Relaxed structures: Pnma PtSi(100) on I-42d CuBSe2(110)

5 cells of PtSi(100) on 3 of CuBSe2(110), with [021] along [001]; the film is strained by +3.3% and −2.4% in the plane and −0.6% along its normal. The learned potential PET-MAD placed the film on the substrate, for up to three pairs of terminations. DFT then relaxed up to 6 Å on each side of the interface, with the rest of the substrate held and the rest of the film rigid, and the same atoms of each slab alone.

The interface (30 B, 30 Cu, 50 Pt, 60 Se and 50 Si atoms), relaxed in r2SCAN+rVV10:
220
Lattice="-7.6281 5.8993 0 -3.0293 -11.7986 0 0 0 46.08" pbc="T T F"
Se -3.896 -10.848 7.064
Se -5.428 -4.949 7.064
Se -6.962 0.95 7.064
Se -9.337 -2.504 7.718
Se -3.241 -2.504 7.718
Se -4.774 3.395 7.718
Cu -7.231 -6.086 7.995
Cu -8.764 -0.186 7.995
Cu -2.669 -0.186 7.995
B -3.562 -9.237 8.063
B -5.095 -3.338 8.063
B -6.628 2.562 8.063
Cu -3.158 -11.577 9.228
Cu -4.691 -5.678 9.228
Cu -6.224 0.221 9.228
Se -4.788 -8.182 9.259
Se -6.321 -2.283 9.259
Se -7.854 3.617 9.259
B -6.765 -8.861 9.439
B -8.298 -2.961 9.439
B -2.203 -2.961 9.439
Se -8.476 -5.032 9.646
Se -2.381 -5.032 9.646
Se -3.914 0.868 9.646
Se -7.658 -7.98 11.139
Se -9.191 -2.08 11.139
Se -3.096 -2.081 11.139
Cu -3.761 -8.837 11.32
B -7.617 -5.904 11.318
B -1.522 -5.904 11.318
Cu -5.294 -2.938 11.32
B -3.055 -0.005 11.318
Cu -6.827 2.962 11.32
Se -5.625 -5.293 11.453
Se -7.158 0.606 11.453
Se -1.063 0.606 11.453
Se -8.669 -5.298 12.997
Se -2.573 -5.298 12.997
Se -4.106 0.601 12.997
B -4.562 -5.899 13.169
Cu -8.376 -2.95 13.169
Cu -2.281 -2.95 13.169
B -6.095 0 13.169
B 0 0 13.169
Cu -3.814 2.95 13.169
Se -4.644 -7.976 13.341
Se -6.177 -2.076 13.341
Se -7.71 3.823 13.341
Se -3.878 -10.925 14.862
Se -5.411 -5.026 14.862
Se -6.944 0.874 14.862
B -3.796 -8.849 15.034
Cu -7.61 -5.899 15.034
Cu -1.515 -5.899 15.034
B -5.329 -2.95 15.034
Cu -3.048 0 15.034
B -6.862 2.95 15.034
Se -9.435 -2.348 15.206
Se -3.34 -2.348 15.206
Se -4.873 3.551 15.206
Se -4.854 -8.248 16.726
Se -6.388 -2.348 16.726
Se -7.92 3.551 16.726
Cu -4.562 -5.899 16.898
B -8.376 -2.95 16.898
B -2.281 -2.95 16.898
Cu -6.095 0 16.898
Cu 0 0 16.898
B -3.814 2.95 16.898
Se -8.458 -5.026 17.07
Se -2.363 -5.026 17.07
Se -3.896 0.873 17.07
Se -7.692 -7.976 18.59
Se -9.225 -2.076 18.59
Se -3.129 -2.076 18.59
Cu -3.796 -8.849 18.762
B -7.61 -5.899 18.762
B -1.515 -5.899 18.762
Cu -5.329 -2.95 18.762
B -3.048 0 18.762
Cu -6.862 2.95 18.762
Se -5.621 -5.298 18.934
Se -7.154 0.601 18.934
Se -1.059 0.601 18.934
Se -2.609 -5.263 20.413
Se -8.655 -5.351 20.492
Cu -8.319 -3.008 20.542
Se -4.086 0.578 20.479
B -4.591 -5.895 20.645
B -6.081 -0.009 20.624
Cu -3.827 2.924 20.649
Cu -2.392 -2.913 20.703
B -0.04 0.019 20.664
Se -7.802 3.847 20.683
Se -4.662 -7.981 20.784
Se -6.148 -2.091 20.784
Cu -9.067 -0.168 22.228
Se -6.942 0.873 22.283
B -6.904 2.982 22.283
Se -3.854 -10.918 22.447
Se -5.318 -5.053 22.402
B -3.764 -8.845 22.47
Cu -7.512 -5.979 22.508
B -5.326 -2.995 22.477
Se -9.425 -2.455 22.535
Cu -3.034 0.034 22.586
Se -4.967 3.462 22.693
Se -3.373 -2.337 22.794
Se -7.98 3.72 23.884
Se -4.886 -7.951 23.996
Se -6.572 -2.252 24.02
B -8.518 -3.143 24.234
Se -1.939 -5.233 24.342
B -2.116 -3.212 24.257
B -5.111 2.382 24.45
Se -8.319 -5.157 24.612
Se -4.144 0.712 24.666
Cu -6.598 0.622 25.022
Cu -3.064 -11.729 25.162
Cu -3.882 -6.078 25.296
Si -6.463 3.11 25.726
Si -5.108 -8.74 26.146
Si -9.304 -2.819 26.076
Si -2.156 -2.869 26.225
Si -5.731 -2.817 26.183
Pt -7.439 -4.275 26.991
Pt -3.76 1.636 27.005
Pt -3.394 -10.056 27.074
Pt -9.158 -6.722 27.094
Pt -1.86 -6.538 27.082
Pt -3.981 -4.138 27.068
Pt -1.953 -0.662 27.116
Pt -7.807 1.707 27.075
Pt -5.401 -6.586 27.246
Pt -5.797 -0.608 27.195
Si -7.267 -7.901 27.853
Si -7.63 -1.92 27.873
Si -3.885 -1.83 27.98
Si -7.904 3.917 28.029
Si -3.559 -7.808 28.075
Si -9.3 -4.891 28.788
Si -2.065 -4.804 28.804
Si -6.019 1.107 28.833
Si -5.722 -4.814 28.874
Si -2.283 1.067 28.865
Pt -7.591 -3.464 29.775
Pt -3.92 -3.474 29.848
Pt -4.252 2.421 29.775
Pt -3.565 -9.414 29.881
Pt -9.442 -1.213 29.93
Pt -7.894 2.393 29.887
Pt -6.083 4.678 29.935
Pt -5.496 -7.106 29.985
Pt -5.747 -1.209 29.956
Pt -2.123 -1.206 29.956
Si -7.34 -5.782 30.818
Si -3.659 -5.787 30.803
Si -7.619 0.082 30.818
Si -3.965 0.131 30.798
Si -0.292 0.079 30.826
Si -5.291 -8.772 31.678
Si -9.262 -2.873 31.678
Si -5.605 -2.873 31.678
Si -1.948 -2.873 31.678
Si -5.919 3.026 31.678
Pt -3.401 -10.114 32.623
Pt -7.372 -4.215 32.623
Pt -3.715 -4.215 32.623
Pt -7.686 1.685 32.623
Pt -4.029 1.685 32.623
Pt -9.204 -6.464 32.686
Pt -5.546 -6.464 32.686
Pt -1.889 -6.464 32.686
Pt -5.86 -0.565 32.686
Pt -2.203 -0.565 32.686
Si -7.317 -7.805 33.627
Si -3.66 -7.805 33.627
Si -7.631 -1.906 33.627
Si -3.974 -1.906 33.627
Si -7.945 3.993 33.627
Si -9.328 -4.895 34.513
Si -5.671 -4.895 34.513
Si -2.014 -4.895 34.513
Si -5.985 1.005 34.513
Si -2.328 1.005 34.513
Pt -3.572 -9.463 35.365
Pt -5.393 -7.205 35.448
Pt -7.543 -3.563 35.365
Pt -3.886 -3.563 35.365
Pt -9.364 -1.305 35.448
Pt -5.707 -1.305 35.448
Pt -2.05 -1.305 35.448
Pt -7.857 2.336 35.365
Pt -4.2 2.336 35.365
Pt -6.02 4.594 35.448
Si -7.275 -5.862 36.506
Si -3.618 -5.862 36.506
Si -7.589 0.037 36.506
Si -3.931 0.037 36.506
Si -0.274 0.037 36.506
Si -5.329 -8.767 37.334
Si -9.3 -2.867 37.334
Si -5.643 -2.867 37.334
Si -1.985 -2.867 37.334
Si -5.956 3.032 37.334
Pt -3.479 -10.004 38.168
Pt -7.45 -4.104 38.168
Pt -3.793 -4.104 38.168
Pt -7.764 1.795 38.168
Pt -4.107 1.795 38.168
Pt -9.129 -6.495 38.272
Pt -5.472 -6.495 38.272
Pt -1.815 -6.495 38.272
Pt -5.786 -0.596 38.272
Pt -2.128 -0.596 38.272
Si -7.271 -7.771 39.08
Si -3.614 -7.771 39.08
Si -7.585 -1.871 39.08
Si -3.928 -1.871 39.08
Si -7.899 4.028 39.08

The strained slab of Pnma PtSi(100) alone (50 Pt and 50 Si atoms), relaxed in r2SCAN+rVV10:
100
Lattice="-7.6281 5.8993 0 -3.0293 -11.7986 0 0 0 25.92" pbc="T T F"
Si -5.331 -8.822 6.46
Si -9.302 -2.923 6.458
Si -5.644 -2.922 6.457
Si -1.986 -2.924 6.457
Si -5.958 2.976 6.457
Pt -3.469 -10.114 7.296
Pt -7.439 -4.213 7.294
Pt -3.783 -4.213 7.294
Pt -7.753 1.686 7.295
Pt -4.097 1.685 7.295
Pt -9.08 -6.631 7.467
Pt -5.422 -6.631 7.468
Pt -1.766 -6.631 7.467
Pt -5.737 -0.732 7.467
Pt -2.079 -0.733 7.468
Si -7.245 -7.855 8.248
Si -3.588 -7.855 8.249
Si -7.559 -1.956 8.249
Si -3.902 -1.956 8.249
Si -7.872 3.943 8.25
Si -9.338 -4.808 9.062
Si -5.681 -4.807 9.062
Si -2.024 -4.808 9.061
Si -5.995 1.091 9.063
Si -2.338 1.091 9.062
Pt -3.629 -9.346 10.146
Pt -7.6 -3.447 10.145
Pt -3.943 -3.447 10.146
Pt -7.914 2.452 10.146
Pt -4.257 2.452 10.146
Pt -5.494 -7.079 10.268
Pt -1.838 -7.08 10.268
Pt -5.809 -1.181 10.268
Pt -2.152 -1.18 10.268
Pt -6.122 4.719 10.268
Si -7.336 -5.751 11.088
Si -3.679 -5.751 11.087
Si -7.65 0.147 11.087
Si -3.993 0.148 11.088
Si -0.336 0.148 11.087
Si -5.311 -8.757 11.983
Si -9.282 -2.858 11.983
Si -5.625 -2.858 11.983
Si -1.968 -2.858 11.983
Si -5.939 3.041 11.983
Pt -3.42 -10.099 12.929
Pt -7.391 -4.2 12.929
Pt -3.734 -4.2 12.929
Pt -7.705 1.7 12.929
Pt -4.048 1.7 12.929
Pt -9.223 -6.449 12.991
Pt -5.566 -6.449 12.991
Pt -1.909 -6.449 12.991
Pt -5.88 -0.55 12.991
Pt -2.223 -0.55 12.991
Si -7.337 -7.79 13.933
Si -3.68 -7.79 13.933
Si -7.651 -1.891 13.933
Si -3.993 -1.891 13.933
Si -7.964 4.008 13.933
Si -9.348 -4.88 14.818
Si -5.691 -4.88 14.818
Si -2.033 -4.88 14.818
Si -6.005 1.02 14.818
Si -2.348 1.02 14.818
Pt -3.591 -9.448 15.671
Pt -7.562 -3.548 15.671
Pt -3.905 -3.548 15.671
Pt -7.876 2.351 15.671
Pt -4.219 2.351 15.671
Pt -5.412 -7.19 15.754
Pt -9.383 -1.291 15.754
Pt -5.726 -1.291 15.754
Pt -2.069 -1.29 15.754
Pt -6.04 4.609 15.754
Si -7.294 -5.847 16.812
Si -3.637 -5.847 16.812
Si -7.608 0.052 16.812
Si -3.951 0.052 16.812
Si -0.294 0.052 16.812
Si -5.348 -8.752 17.64
Si -9.319 -2.853 17.64
Si -5.662 -2.853 17.64
Si -2.005 -2.852 17.64
Si -5.976 3.047 17.64
Pt -3.499 -9.989 18.473
Pt -7.47 -4.09 18.473
Pt -3.813 -4.09 18.473
Pt -7.784 1.81 18.473
Pt -4.127 1.81 18.473
Pt -9.149 -6.481 18.577
Pt -5.491 -6.481 18.577
Pt -1.834 -6.481 18.577
Pt -5.805 -0.581 18.577
Pt -2.148 -0.581 18.577
Si -7.291 -7.756 19.386
Si -3.634 -7.756 19.386
Si -7.605 -1.856 19.386
Si -3.947 -1.856 19.386
Si -7.918 4.043 19.386
